Relaxed crystal structures

Ge4Te3Se (R3m), relaxed in HSEsol:
{"group": "R3m", "cell": {"a": 8.192, "c": 10.575}, "sites": [["Ge", "3a", 0, 0, 0], ["Ge", "9b", 0.1573, 0.8427, 0.3336], ["Te", "9b", 0.1664, 0.8336, 0.8042], ["Se", "3a", 0, 0, 0.4585]]}

ScSbTe (Pnma), relaxed in HSEsol:
{"group": "Pnma", "cell": {"a": 7.523, "b": 4.035, "c": 9.662}, "sites": [["Sc", "4c", 0.2295, 0.25, 0.1612], ["Sb", "4c", 0.1194, 0.25, 0.4554], ["Te", "4c", 0.0702, 0.25, 0.8481]]}

HgBeS2 (I-42d), relaxed in HSEsol:
{"group": "I-42d", "cell": {"a": 5.406, "c": 10.196}, "sites": [["Hg", "4a", 0, 0, 0], ["Be", "4b", 0, 0, 0.5], ["S", "8d", 0.3158, 0.25, 0.125]]}
